Relaxed point defects in Ca2V2O7 (C2/m)

Each is one defect in a periodic cell, named by the atoms that it adds and removes. Nearby atoms may have rearranged, and its site needn't be the most stable one. Unless it was free, the lattice is the bulk crystal's, which may come from another functional.

Ca in place of one V atom (Ca13O42V11, charge -3), loosely relaxed in r2SCAN:
66
Lattice="2.1416 0 -9.668 1.0708 -9.2603 -4.834 -10.8323 -4.6302 -0.0351" pbc="T T T"
V 1.505 -9.279 -14.098
O -1.446 -9.254 -13.439
O 1.232 -7.906 -13.148
Ca -8.08 -10.987 -12.255
Ca -4.595 -12.017 -12.092
Ca -0.85 -7.489 -12.054
O -6.538 -11.993 -11.179
O 0.6 -6.018 -11.076
O -2.961 -10.654 -11.014
O -2.961 -7.85 -10.968
O -7.713 -9.22 -10.813
O -0.295 -9.271 -10.696
O -4.077 -4.626 -10.654
V -3.317 -9.273 -10.097
V 0.27 -4.648 -10.137
O -5.056 -9.325 -9.832
O -1.464 -4.654 -9.73
V -6.794 -9.396 -9.399
V -3.173 -4.619 -9.226
O -8.798 -13.799 -9.131
V 0.361 -9.222 -9.096
O 1.094 -4.732 -8.667
O -6.171 -4.617 -8.668
O -2.566 -9.26 -8.582
O -7.042 -8 -8.509
O -7.131 -10.745 -8.394
O 0.095 -1.425 -8.385
O -0.1 -7.77 -8.287
O -3.515 -6.012 -8.326
O -3.464 -3.204 -8.343
Ca -5.728 -6.494 -7.277
Ca 1.545 -6.515 -7.27
Ca 1.599 -2.892 -7.312
Ca -5.584 -12.057 -7.235
Ca -2.055 -7.38 -7.179
Ca -1.971 -1.803 -7.194
O -7.692 -6.418 -6.404
O -0.557 -3.259 -6.254
O -7.691 -12.492 -6.223
O -4.104 -7.857 -6.196
O -4.102 -10.672 -6.147
O -0.523 -6.072 -6.115
O -8.722 -9.305 -6
O -5.194 -4.643 -5.922
O -1.579 -9.235 -5.839
Ca -7.938 -4.585 -5.372
V -4.39 -9.241 -5.266
V -0.98 -4.622 -5.271
O -6.112 -9.185 -4.924
O -2.638 -4.64 -4.941
V -7.856 -9.162 -4.558
V -4.835 -4.654 -4.246
O -0.079 -4.526 -3.806
O -8.111 -10.584 -3.713
O -6.545 -4.663 -3.654
O -8.192 -7.81 -3.555
O -4.455 -6.143 -3.468
O -4.487 -3.158 -3.47
O -1.092 -1.397 -3.387
Ca 0.523 -2.768 -2.498
Ca -6.622 -6.503 -2.379
Ca -3.074 -1.818 -2.379
O -8.729 -6.054 -1.375
O -1.543 -3.196 -1.287
V -9.089 -4.642 -0.494
O -0.01 -0.035 -0.138

Ca in place of one V atom (Ca13O42V11, charge -2, atomic moments summing to 0.9 μB), loosely relaxed in r2SCAN:
66
Lattice="2.1416 0 -9.668 1.0708 -9.2603 -4.834 -10.8323 -4.6302 -0.0351" pbc="T T T"
V 1.51 -9.283 -14.09
O -1.431 -9.26 -13.451
O 1.238 -7.901 -13.144
Ca 2.659 -6.302 -12.209
Ca -4.491 -12.016 -12.137
Ca -0.865 -7.48 -12.07
O -6.512 -11.914 -11.126
O 0.584 -6.001 -11.081
O -2.989 -10.63 -11.017
O -2.964 -7.832 -10.969
O -7.718 -9.194 -10.789
O -0.289 -9.256 -10.721
O -4.074 -4.628 -10.656
V -3.34 -9.246 -10.098
V 0.268 -4.631 -10.132
O -5.082 -9.24 -9.802
O -1.462 -4.641 -9.725
V -6.813 -9.322 -9.362
O -8.727 -13.81 -9.274
V 0.424 -9.221 -9.15
V -3.167 -4.621 -9.231
O 1.094 -4.726 -8.659
O -2.575 -9.254 -8.593
O -6.176 -4.619 -8.637
O -7.099 -7.931 -8.456
O -7.121 -10.707 -8.403
O 0.125 -1.42 -8.35
O -0.043 -7.79 -8.307
O -3.5 -6.017 -8.326
O -3.465 -3.205 -8.342
Ca -5.624 -6.505 -7.315
Ca 1.55 -6.521 -7.263
Ca 1.534 -2.942 -7.268
Ca -5.593 -12.053 -7.235
Ca -2.025 -7.41 -7.194
Ca -1.973 -1.79 -7.19
O -7.64 -6.515 -6.331
O -0.576 -3.274 -6.263
O -7.689 -12.494 -6.208
O -4.111 -7.883 -6.199
O -4.085 -10.687 -6.149
O -0.531 -6.079 -6.112
O -8.721 -9.339 -5.949
O -5.273 -4.635 -5.943
O -1.552 -9.257 -5.842
Ca -7.846 -4.599 -5.508
V -4.396 -9.268 -5.264
V -1.01 -4.634 -5.278
O -2.672 -4.652 -4.975
O -6.12 -9.273 -4.876
V -7.859 -9.227 -4.505
V -4.871 -4.652 -4.256
O -0.118 -4.523 -3.803
O -6.59 -4.655 -3.689
O -8.16 -10.637 -3.624
O -8.188 -7.849 -3.546
O -4.492 -6.132 -3.48
O -4.508 -3.17 -3.476
O -1.049 -1.385 -3.43
Ca 0.522 -2.758 -2.501
Ca -6.64 -6.496 -2.384
Ca -3.054 -1.815 -2.418
O -8.733 -6.05 -1.362
O -1.545 -3.183 -1.284
V -9.087 -4.642 -0.476
O 0 -0.029 -0.11

V in place of one O atom (Ca12O41V13, charge +1, atomic moments summing to 1.8 μB), loosely relaxed in r2SCAN:
66
Lattice="2.1416 0 -9.668 1.0708 -9.2603 -4.834 -10.8323 -4.6302 -0.0351" pbc="T T T"
V 1.003 -9.285 -13.909
O -5.973 -10.671 -13.206
O 1.3 -7.831 -13.095
Ca -4.572 -12.112 -12.066
Ca -0.886 -7.409 -12.095
Ca -8.07 -11.118 -12.044
O -3.013 -10.659 -11.082
O -3.011 -7.864 -11.049
O -6.58 -12.449 -10.911
O -0.437 -9.286 -10.851
O -6.553 -6.286 -10.904
O 0.593 -6.078 -10.916
O -7.556 -9.326 -10.659
V -3.273 -9.275 -10.141
V -7.028 -4.864 -10.108
V 0.183 -4.621 -10.142
O 2.089 -9.209 -9.751
O -1.584 -4.648 -9.835
O -4.953 -9.312 -9.546
V 0.325 -9.193 -9.32
V -3.287 -4.562 -9.334
V -6.708 -9.282 -9.199
O -2.266 -9.276 -8.756
O 0.98 -4.485 -8.657
O -3.66 -5.966 -8.452
O -6.508 -4.61 -8.515
O -3.542 -3.191 -8.371
O -7.089 -10.656 -8.259
O -7.11 -7.899 -8.313
O 0.117 -1.545 -8.34
O 0.116 -7.829 -8.172
Ca -5.508 -12.062 -7.452
Ca -2.079 -7.304 -7.429
Ca 1.59 -6.25 -7.352
Ca -5.699 -6.405 -7.275
Ca -1.976 -1.883 -7.265
Ca -9.201 -7.404 -7.217
V 0.423 -9.086 -6.559
O -8.704 -12.816 -6.302
O -4.062 -10.621 -6.311
O -4.122 -7.865 -6.314
O -7.72 -6.016 -6.151
O -0.51 -5.979 -6.232
O -1.38 -9.105 -6.105
O -0.477 -3.177 -6.03
O -8.545 -9.247 -5.9
O -5.038 -4.668 -5.901
V -4.32 -9.242 -5.367
V -8.09 -4.619 -5.24
V -0.78 -4.643 -5.217
O -2.499 -4.667 -4.772
O -5.94 -9.275 -4.69
V -7.736 -9.272 -4.414
V -4.228 -4.664 -4.423
O -3.137 -9.239 -4.055
O 0.101 -4.714 -3.778
O -7.268 -4.655 -3.745
O -4.544 -3.225 -3.558
O -8.111 -7.894 -3.51
O -4.577 -6.05 -3.502
O -0.695 -1.159 -3.043
Ca -3.046 -1.829 -2.5
Ca -10.203 -7.58 -2.407
Ca -6.678 -6.432 -2.412
O -1.602 -3.309 -1.487
O -6.416 -4.474 -1.05

V in place of one O atom (Ca12O41V13, charge +3, atomic moments summing to 3.6 μB), loosely relaxed in r2SCAN:
66
Lattice="2.1416 0 -9.668 1.0708 -9.2603 -4.834 -10.8323 -4.6302 -0.0351" pbc="T T T"
V 0.706 -9.262 -13.926
O -1.125 -9.283 -13.52
O -5.959 -10.667 -13.223
O 1.165 -7.839 -13.149
Ca -8.1 -11.168 -12.088
Ca -4.545 -12.049 -12.03
Ca -0.941 -7.383 -11.995
O -2.981 -10.654 -11.02
O -3.042 -7.835 -11.005
O -6.551 -12.468 -10.928
O 0.59 -6.095 -10.864
O -7.591 -9.371 -10.676
O -0.48 -9.288 -10.706
V 0.105 -4.63 -10.154
V -3.297 -9.259 -10.099
O -1.724 -4.688 -10.018
O 2.12 -9.26 -9.909
O -4.992 -9.35 -9.586
V -3.348 -4.64 -9.354
V 0.482 -9.269 -9.325
V -6.734 -9.286 -9.225
O -2.383 -9.239 -8.66
O 0.833 -4.451 -8.646
O -6.347 -4.629 -8.505
O -7.087 -7.863 -8.379
O -3.569 -5.997 -8.396
O -3.537 -3.272 -8.397
O 0.1 -1.434 -8.342
O -7.103 -10.643 -8.248
O 0.307 -7.956 -8.184
Ca -5.479 -12.006 -7.469
Ca -9.172 -7.361 -7.27
Ca -1.967 -7.382 -7.349
Ca 1.602 -6.175 -7.32
Ca -5.618 -6.482 -7.205
Ca -2.005 -1.942 -7.178
V 0.877 -9.248 -6.624
O -0.506 -5.943 -6.327
O -4.039 -10.676 -6.208
O -3.971 -7.862 -6.234
O -8.577 -12.625 -6.085
O -7.622 -6.051 -6.1
O -0.949 -9.245 -6.018
O -0.385 -3.135 -6.034
O -8.595 -9.17 -5.878
O -5.084 -4.643 -5.879
V -4.336 -9.252 -5.332
V -8.004 -4.631 -5.263
V -0.753 -4.623 -5.289
O -2.488 -4.551 -4.92
O -6.002 -9.124 -4.707
V -4.181 -4.63 -4.459
V -7.777 -9.232 -4.391
O 0.054 -4.809 -3.818
O -7.329 -4.631 -3.699
O -4.493 -6.041 -3.548
O -4.535 -3.232 -3.548
O -8.176 -7.878 -3.418
O -0.75 -1.298 -3.32
Ca -6.542 -6.527 -2.658
Ca -3.034 -1.823 -2.506
Ca 0.531 -3.079 -2.43
O -1.642 -3.332 -1.496
O -9.677 -5.876 -1.212
O -6.768 -4.629 -1.003
V -8.62 -4.621 -0.508

V in place of one O atom (Ca12O41V13, charge +5, atomic moments summing to 1.8 μB), loosely relaxed in r2SCAN:
66
Lattice="2.1416 0 -9.668 1.0708 -9.2603 -4.834 -10.8323 -4.6302 -0.0351" pbc="T T T"
V 0.735 -9.263 -13.874
O -1.066 -9.288 -13.604
O -5.972 -10.717 -13.236
O 1.193 -7.9 -13.052
Ca -4.529 -12.026 -11.997
Ca -8.077 -11.167 -12.015
Ca -0.963 -7.343 -11.957
O -2.973 -10.632 -10.997
O -3.057 -7.82 -10.968
O -6.506 -12.461 -10.868
O 0.588 -6.073 -10.811
O -7.553 -9.353 -10.68
O -0.487 -9.286 -10.694
V 0.089 -4.591 -10.152
V -3.292 -9.248 -10.06
O -1.765 -4.656 -10.068
O 2.106 -9.245 -9.999
O -4.967 -9.365 -9.497
V 0.513 -9.272 -9.359
V -3.36 -4.602 -9.371
V -6.726 -9.263 -9.215
O -2.34 -9.229 -8.637
O -6.507 -4.605 -8.576
O 0.765 -4.387 -8.625
O -7.104 -7.828 -8.396
O -3.588 -5.953 -8.416
O -3.54 -3.242 -8.416
O -7.14 -10.608 -8.247
O 0.356 -7.982 -8.172
O 0.135 -1.37 -8.238
Ca -5.493 -11.978 -7.577
Ca -1.978 -7.34 -7.389
Ca 1.577 -6.14 -7.369
Ca -9.146 -7.37 -7.217
Ca -5.629 -6.485 -7.227
Ca -2.005 -1.992 -7.109
V 0.859 -9.241 -6.66
O -3.996 -7.927 -6.266
O -0.501 -5.979 -6.316
O -4.064 -10.649 -6.239
O -8.574 -12.612 -6.073
O -7.592 -6.056 -6.073
O -0.348 -3.153 -5.987
O -0.865 -9.259 -5.914
O -8.59 -9.206 -5.875
O -5.077 -4.659 -5.93
V -4.373 -9.267 -5.338
V -0.742 -4.654 -5.276
V -7.991 -4.637 -5.254
O -2.487 -4.536 -4.965
O -5.988 -9.168 -4.719
V -4.177 -4.66 -4.503
V -7.795 -9.282 -4.391
O 0.038 -4.867 -3.795
O -7.395 -4.655 -3.663
O -4.485 -6.09 -3.617
O -4.545 -3.276 -3.576
O -8.176 -7.932 -3.424
O -0.694 -1.281 -3.315
Ca -6.536 -6.56 -2.701
Ca -3.041 -1.874 -2.579
Ca 0.537 -3.111 -2.45
O -1.631 -3.297 -1.488
O -9.625 -5.854 -1.233
O -6.85 -4.581 -1.004
V -8.633 -4.592 -0.554

V in place of one O atom (Ca12O41V13, charge +7), loosely relaxed in r2SCAN:
66
Lattice="2.1416 0 -9.668 1.0708 -9.2603 -4.834 -10.8323 -4.6302 -0.0351" pbc="T T T"
V 0.755 -9.266 -13.815
O -1.028 -9.314 -13.61
O -5.966 -10.759 -13.276
O 1.198 -7.923 -12.984
Ca -8.053 -11.165 -12.009
Ca -4.521 -11.947 -11.93
Ca -0.963 -7.299 -11.932
O -2.906 -10.618 -10.934
O -3.03 -7.817 -10.94
O -6.493 -12.431 -10.841
O -7.485 -9.369 -10.696
O -0.382 -9.312 -10.732
O 0.553 -6.062 -10.743
V 0.043 -4.558 -10.137
V -3.245 -9.232 -10.009
O -1.821 -4.609 -10.029
V 0.651 -9.319 -9.453
O -4.913 -9.404 -9.428
V -3.43 -4.549 -9.375
V -6.691 -9.252 -9.217
O -2.231 -9.185 -8.617
O -6.64 -4.606 -8.556
O 0.727 -4.325 -8.624
O -7.091 -7.798 -8.444
O -3.684 -5.901 -8.431
O -3.617 -3.202 -8.411
O -7.137 -10.578 -8.237
O 0.171 -1.352 -8.192
O 0.545 -8.073 -8.131
Ca -5.459 -11.933 -7.661
Ca -2.052 -7.205 -7.449
Ca 1.576 -6.071 -7.414
Ca -9.125 -7.38 -7.193
Ca -5.626 -6.544 -7.202
Ca -2.022 -2.075 -7.107
V 0.833 -9.233 -6.727
O -0.485 -5.984 -6.352
O -3.943 -7.936 -6.258
O -4.055 -10.65 -6.249
O -7.559 -6.129 -6.053
O -8.797 -12.646 -6.05
O -8.61 -9.224 -5.871
O -0.661 -9.236 -5.885
O -5.295 -4.663 -5.856
O -0.344 -3.135 -5.934
V -4.358 -9.274 -5.339
V -7.821 -4.663 -5.262
V -0.79 -4.666 -5.308
O -2.576 -4.558 -5.238
O 1.142 -0.045 -5.22
O -5.976 -9.131 -4.734
V -4.201 -4.685 -4.56
V -7.784 -9.309 -4.411
O -0.137 -4.908 -3.774
O -4.44 -6.109 -3.652
O -7.347 -4.681 -3.638
O -4.504 -3.315 -3.594
O -8.198 -7.985 -3.426
O -0.559 -1.226 -3.24
Ca -6.493 -6.659 -2.783
Ca -3.086 -1.904 -2.605
Ca 0.522 -3.19 -2.449
O -1.661 -3.281 -1.499
O -9.814 -5.787 -1.24
O -6.999 -4.523 -0.956
V -8.725 -4.567 -0.503

V in place of one O atom (Ca12O41V13, charge -1, atomic moments summing to 1.7 μB), loosely relaxed in r2SCAN:
66
Lattice="2.1416 0 -9.668 1.0708 -9.2603 -4.834 -10.8323 -4.6302 -0.0351" pbc="T T T"
V 1.614 -9.257 -14.137
O -1.423 -9.26 -13.46
O 1.241 -7.85 -13.233
O -6.013 -10.492 -13.071
Ca -0.884 -7.464 -12.099
Ca 2.603 -6.327 -12.088
Ca -4.501 -11.942 -12.035
O -6.743 -12.557 -11.337
O 0.523 -6.012 -11.057
O -2.928 -10.644 -10.981
O -2.977 -7.838 -10.985
O -6.576 -6.227 -10.894
O -7.667 -9.218 -10.728
O -0.305 -9.25 -10.742
O -4.459 -4.622 -10.531
V -3.311 -9.247 -10.094
V 0.127 -4.625 -10.127
O -1.623 -4.603 -9.866
O -5.056 -9.329 -9.773
O -8.528 -4.619 -9.728
V -6.778 -9.331 -9.294
V 0.531 -9.27 -9.25
V -3.302 -4.614 -9.127
O -2.531 -9.255 -8.601
O 0.937 -4.709 -8.614
O -7.107 -10.796 -8.499
O 0.193 -1.39 -8.367
O 0.136 -7.878 -8.324
O -7.074 -8.031 -8.245
O -3.529 -6.076 -8.239
O -3.552 -3.152 -8.245
V -7.87 -4.636 -7.915
Ca -9.201 -11.129 -7.287
Ca -1.933 -7.45 -7.278
Ca 1.551 -2.951 -7.284
Ca -1.939 -1.782 -7.279
Ca -5.616 -12.075 -7.18
Ca -5.562 -6.57 -7.225
O -7.801 -5.979 -6.505
O -4.057 -10.666 -6.168
O -4.005 -7.867 -6.157
O -0.538 -3.259 -6.219
O -7.639 -12.273 -6.067
O -0.488 -6.039 -6.126
O -8.736 -9.303 -5.886
O -1.388 -9.276 -5.933
O -5.366 -4.635 -5.847
V -4.385 -9.262 -5.269
V -0.904 -4.629 -5.282
V -7.848 -4.639 -5.214
O -2.674 -4.662 -4.99
O -6.124 -9.189 -4.916
O -9.657 -4.648 -4.746
V -7.851 -9.191 -4.448
V -4.362 -4.651 -4.425
O -0.1 -4.551 -3.79
O -7.101 -4.637 -3.674
O -8.188 -7.734 -3.644
O -4.588 -6.056 -3.501
O -4.572 -3.245 -3.495
O -0.956 -1.416 -3.521
Ca -10.291 -7.375 -2.417
Ca -3.023 -1.823 -2.443
Ca -6.692 -6.448 -2.331
O -1.577 -3.202 -1.3
V -8.627 -4.618 -0.542

V in place of one O atom (Ca12O41V13, charge +2, atomic moments summing to 2.8 μB), loosely relaxed in r2SCAN:
66
Lattice="2.1416 0 -9.668 1.0708 -9.2603 -4.834 -10.8323 -4.6302 -0.0351" pbc="T T T"
V 0.779 -9.225 -13.817
O -6 -10.738 -13.238
O 1.188 -7.745 -13.101
Ca -0.955 -7.27 -12.061
Ca -4.567 -12.085 -12.028
Ca -8.099 -11.162 -11.977
O -3.048 -10.608 -11.068
O -0.463 -9.233 -10.961
O -3.058 -7.828 -10.991
O -6.532 -12.45 -10.859
O -6.663 -6.206 -10.906
O 0.594 -6.03 -10.865
O -7.453 -9.344 -10.653
V -3.251 -9.249 -10.083
V 0.139 -4.568 -10.124
O -1.666 -4.548 -10.072
O 2.031 -9.159 -9.916
O -4.885 -9.296 -9.369
V 0.25 -9.239 -9.415
V -3.309 -4.538 -9.347
V -6.676 -9.265 -9.16
O -2.112 -9.294 -8.778
O -6.354 -4.592 -8.578
O 0.823 -4.478 -8.579
O -3.544 -5.978 -8.475
O -7.153 -7.885 -8.311
O -3.551 -3.194 -8.349
O 0.101 -1.477 -8.311
O -7.086 -10.64 -8.227
O 0.174 -7.86 -8.195
Ca -5.433 -12.033 -7.596
Ca -2.025 -7.341 -7.372
Ca 1.602 -6.257 -7.352
Ca -5.69 -6.414 -7.277
Ca -9.246 -7.394 -7.172
Ca -2.017 -1.916 -7.233
V 0.553 -9.119 -6.74
O -4.025 -10.661 -6.302
O -4.113 -7.908 -6.337
O -0.479 -6.003 -6.242
O -8.762 -12.858 -6.108
O -7.703 -6.01 -6.122
O -1.164 -9.169 -6.008
O -0.556 -3.199 -5.96
O -8.623 -9.252 -5.897
O -4.953 -4.672 -5.948
V -4.379 -9.278 -5.396
V -0.765 -4.708 -5.186
V -8.139 -4.613 -5.236
O -6.015 -9.327 -4.788
O -2.462 -4.884 -4.666
V -7.794 -9.326 -4.427
V -4.194 -4.698 -4.448
O -3.259 -9.22 -4.015
O 0.142 -4.783 -3.763
O -7.447 -4.648 -3.665
O -4.461 -3.222 -3.624
O -8.125 -7.95 -3.491
O -4.7 -6.035 -3.522
O -0.654 -1.232 -3.184
Ca -6.72 -6.49 -2.494
Ca -2.988 -1.862 -2.47
Ca -10.194 -7.648 -2.427
O -1.505 -3.245 -1.408
O -6.712 -4.408 -1.012
V -8.524 -4.663 -0.597

V in place of one O atom (Ca12O41V13, charge +4, atomic moments summing to 2.7 μB), loosely relaxed in r2SCAN:
66
Lattice="2.1416 0 -9.668 1.0708 -9.2603 -4.834 -10.8323 -4.6302 -0.0351" pbc="T T T"
V 0.746 -9.257 -13.911
O -5.973 -10.685 -13.226
O 1.196 -7.885 -13.084
Ca -4.537 -12.051 -12.016
Ca -8.082 -11.161 -12.034
Ca -0.957 -7.357 -11.97
O -2.979 -10.649 -11.005
O -3.051 -7.835 -10.982
O -6.527 -12.458 -10.881
O 0.597 -6.085 -10.843
O -7.573 -9.353 -10.67
O -0.506 -9.291 -10.727
V 0.103 -4.614 -10.154
V -3.292 -9.261 -10.074
O -1.735 -4.674 -10.051
O 2.092 -9.231 -9.973
O -4.977 -9.354 -9.539
V 0.474 -9.268 -9.363
V -3.346 -4.62 -9.364
V -6.727 -9.274 -9.213
O -2.36 -9.24 -8.639
O 0.799 -4.42 -8.632
O -6.363 -4.61 -8.511
O -7.091 -7.848 -8.374
O -3.564 -5.971 -8.394
O -3.53 -3.244 -8.416
O 0.131 -1.383 -8.282
O -7.123 -10.62 -8.238
O 0.295 -7.961 -8.217
Ca -5.512 -12.016 -7.501
Ca -1.964 -7.355 -7.387
Ca 1.579 -6.175 -7.351
Ca -9.152 -7.371 -7.244
Ca -5.63 -6.453 -7.225
Ca -2.007 -1.977 -7.144
V 0.92 -9.255 -6.683
O -4.003 -7.911 -6.266
O -0.513 -5.961 -6.316
O -4.062 -10.635 -6.244
O -8.572 -12.619 -6.106
O -7.62 -6.047 -6.081
O -0.366 -3.148 -6.016
O -8.602 -9.193 -5.875
O -0.865 -9.246 -5.932
O -5.082 -4.648 -5.883
V -4.377 -9.254 -5.341
V -8.015 -4.629 -5.254
V -0.752 -4.637 -5.278
O -2.491 -4.541 -4.925
O -5.997 -9.169 -4.729
V -4.185 -4.651 -4.462
V -7.801 -9.256 -4.392
O -3.21 -9.276 -3.952
O 0.051 -4.839 -3.806
O -7.397 -4.648 -3.67
O -4.505 -6.079 -3.576
O -4.551 -3.266 -3.535
O -8.17 -7.906 -3.422
O -0.739 -1.302 -3.358
Ca -6.56 -6.516 -2.63
Ca -3.028 -1.86 -2.556
Ca 0.531 -3.085 -2.439
O -1.633 -3.312 -1.486
O -9.647 -5.878 -1.228
O -6.774 -4.612 -1.001
V -8.624 -4.607 -0.516

V in place of one O atom (Ca12O41V13, charge +6, atomic moments summing to 0.9 μB), loosely relaxed in r2SCAN:
66
Lattice="2.1416 0 -9.668 1.0708 -9.2603 -4.834 -10.8323 -4.6302 -0.0351" pbc="T T T"
V 0.757 -9.273 -13.822
O -1.032 -9.293 -13.617
O -5.981 -10.721 -13.235
O 1.214 -7.928 -12.997
Ca -4.539 -11.992 -11.969
Ca -8.072 -11.154 -11.995
Ca -0.966 -7.323 -11.939
O -2.955 -10.63 -10.954
O -3.036 -7.818 -10.956
O -6.511 -12.457 -10.869
O 0.556 -6.062 -10.782
O -7.526 -9.354 -10.674
O -0.452 -9.304 -10.708
V 0.06 -4.569 -10.138
V -3.268 -9.235 -10.031
O -1.797 -4.617 -10.036
O -4.94 -9.356 -9.463
V 0.571 -9.297 -9.403
V -3.406 -4.562 -9.377
V -6.709 -9.259 -9.205
O -2.282 -9.204 -8.621
O -6.568 -4.609 -8.588
O 0.749 -4.363 -8.621
O -7.107 -7.824 -8.398
O -3.646 -5.923 -8.437
O -3.588 -3.214 -8.409
O -7.125 -10.605 -8.239
O 0.477 -8.029 -8.154
O 0.153 -1.367 -8.193
Ca -5.466 -11.968 -7.611
Ca -2.021 -7.248 -7.442
Ca 1.584 -6.109 -7.382
Ca -9.134 -7.385 -7.19
Ca -5.634 -6.504 -7.23
Ca -2.029 -2.049 -7.084
V 0.834 -9.244 -6.692
O -4.041 -10.64 -6.255
O -3.967 -7.923 -6.269
O -0.492 -5.992 -6.331
O -8.686 -12.627 -6.083
O -7.572 -6.09 -6.071
O -0.343 -3.154 -5.967
O -0.715 -9.257 -5.883
O -8.597 -9.218 -5.859
O -5.194 -4.66 -5.893
V -4.359 -9.266 -5.347
V -7.932 -4.655 -5.264
V -0.77 -4.665 -5.295
O 1.075 -0.039 -5.197
O -2.54 -4.543 -5.141
O -5.973 -9.167 -4.727
V -4.19 -4.677 -4.54
V -7.781 -9.29 -4.391
O -0.076 -4.888 -3.774
O -7.373 -4.665 -3.662
O -4.457 -6.103 -3.635
O -4.515 -3.301 -3.583
O -8.175 -7.945 -3.424
O -0.615 -1.26 -3.282
Ca -6.512 -6.591 -2.732
Ca -3.053 -1.9 -2.606
Ca 0.531 -3.15 -2.449
O -1.648 -3.283 -1.484
O -9.703 -5.821 -1.277
O -6.919 -4.536 -0.995
V -8.686 -4.577 -0.552

V in place of one Ca atom (Ca11O42V13, charge +3), loosely relaxed in r2SCAN:
66
Lattice="2.1416 0 -9.668 1.0708 -9.2603 -4.834 -10.8323 -4.6302 -0.0351" pbc="T T T"
V 1.678 -9.103 -14.022
O -1.437 -9.13 -13.395
O 1.827 -7.525 -13.12
O -6.469 -10.722 -13.008
Ca -4.306 -12.001 -12.354
V 2.677 -6.302 -12.086
Ca -1.063 -7.318 -11.957
O 0.972 -6.09 -11.193
O -7.342 -12.147 -11.087
O -2.984 -10.621 -11.062
O -3.124 -7.827 -11.011
O -7.688 -9.447 -10.902
O -0.433 -9.169 -10.672
V 0.346 -4.745 -10.188
V -3.384 -9.257 -10.121
O -1.371 -5.085 -9.972
O -5.135 -9.362 -9.749
V -3.066 -4.73 -9.353
V -6.84 -9.31 -9.345
V 0.31 -9.257 -9.152
O 1.067 -4.655 -8.67
O -6.141 -4.579 -8.691
O -2.578 -9.237 -8.625
O -7.17 -7.875 -8.502
O -7.16 -10.639 -8.37
O -3.546 -6.033 -8.378
O -3.212 -3.3 -8.44
O 0.007 -7.848 -8.259
O 0.228 -1.136 -8.179
Ca -5.587 -12.003 -7.254
Ca -9.211 -7.459 -7.287
Ca -5.664 -6.365 -7.303
Ca -2.121 -7.429 -7.207
Ca 1.571 -6.471 -7.24
Ca -1.918 -1.742 -7.205
O -7.852 -5.762 -6.32
O -7.692 -12.455 -6.217
O -0.548 -5.99 -6.162
O -4.382 -7.9 -6.091
O -4.104 -10.632 -6.038
O -5.113 -4.467 -5.965
O -0.405 -3.227 -6.043
O -8.673 -9.297 -5.869
O -1.492 -9.089 -5.673
V -8.251 -4.462 -5.329
V -0.817 -4.641 -5.198
V -4.541 -9.277 -5.118
O -2.53 -4.572 -4.832
O 1.005 -0.109 -4.621
O -6.247 -9.642 -4.506
V -4.288 -4.527 -4.472
V -7.982 -9.366 -4.338
O -7.236 -4.435 -4.001
O -8.225 -7.9 -3.559
O -4.621 -5.945 -3.586
O 0.021 -4.82 -3.645
O -4.588 -3.16 -3.511
O -1.102 -1.415 -3.444
Ca -6.685 -6.385 -2.549
Ca 0.506 -2.778 -2.416
Ca -3.136 -1.753 -2.33
O -8.704 -6.032 -1.448
O -1.604 -3.28 -1.318
O -6.162 -4.62 -1.078
V -9.041 -4.637 -0.537
O 0.032 -0.148 -0.201

V in place of one Ca atom (Ca11O42V13, charge +2, atomic moments summing to 0.9 μB), loosely relaxed in r2SCAN:
66
Lattice="2.1416 0 -9.668 1.0708 -9.2603 -4.834 -10.8323 -4.6302 -0.0351" pbc="T T T"
V 1.652 -9.118 -14.027
O -1.435 -9.153 -13.408
O -6.408 -10.729 -13.065
O 1.702 -7.603 -13.138
Ca -4.381 -11.962 -12.362
Ca -0.987 -7.342 -12.006
V 2.631 -6.294 -12.039
O 0.906 -6.085 -11.166
O -7.319 -12.165 -11.082
O -2.992 -10.62 -11.06
O -3.088 -7.826 -11.025
O -7.673 -9.39 -10.866
O -0.403 -9.183 -10.676
V 0.335 -4.73 -10.166
V -3.372 -9.247 -10.127
O -1.39 -5.042 -9.936
O -5.115 -9.33 -9.739
V -6.83 -9.278 -9.336
V -3.087 -4.718 -9.34
V 0.328 -9.276 -9.15
O -6.155 -4.568 -8.695
O -2.56 -9.234 -8.631
O 1.055 -4.651 -8.645
O -7.165 -7.842 -8.488
O -7.148 -10.613 -8.357
O -3.548 -6.032 -8.37
O -3.248 -3.289 -8.429
O 0.032 -7.863 -8.259
O 0.207 -1.18 -8.191
Ca -5.597 -12.005 -7.26
Ca -9.212 -7.449 -7.279
Ca -5.668 -6.347 -7.305
Ca -2.112 -7.436 -7.206
Ca 1.581 -6.462 -7.23
Ca -1.919 -1.752 -7.207
O -7.835 -5.758 -6.323
O -7.7 -12.475 -6.241
O -0.549 -5.978 -6.181
O -4.113 -10.64 -6.061
O -4.387 -7.898 -6.1
O -5.114 -4.451 -5.965
O -0.401 -3.219 -6.016
O -8.676 -9.296 -5.878
O -1.516 -9.095 -5.698
V -8.248 -4.458 -5.331
V -0.806 -4.645 -5.19
V -4.54 -9.285 -5.132
O -2.528 -4.573 -4.85
O -9.807 -4.793 -4.625
O -6.226 -9.649 -4.514
V -4.282 -4.521 -4.477
V -7.974 -9.376 -4.34
O -7.217 -4.422 -4.008
O -8.216 -7.894 -3.56
O -4.601 -5.948 -3.598
O 0.005 -4.829 -3.628
O -4.574 -3.16 -3.505
O -1.107 -1.433 -3.45
Ca -6.674 -6.391 -2.559
Ca 0.526 -2.784 -2.412
Ca -3.123 -1.737 -2.311
O -8.686 -6.04 -1.441
O -1.601 -3.266 -1.3
O -6.163 -4.618 -1.081
V -9.061 -4.646 -0.541
O 0.021 -0.178 -0.23
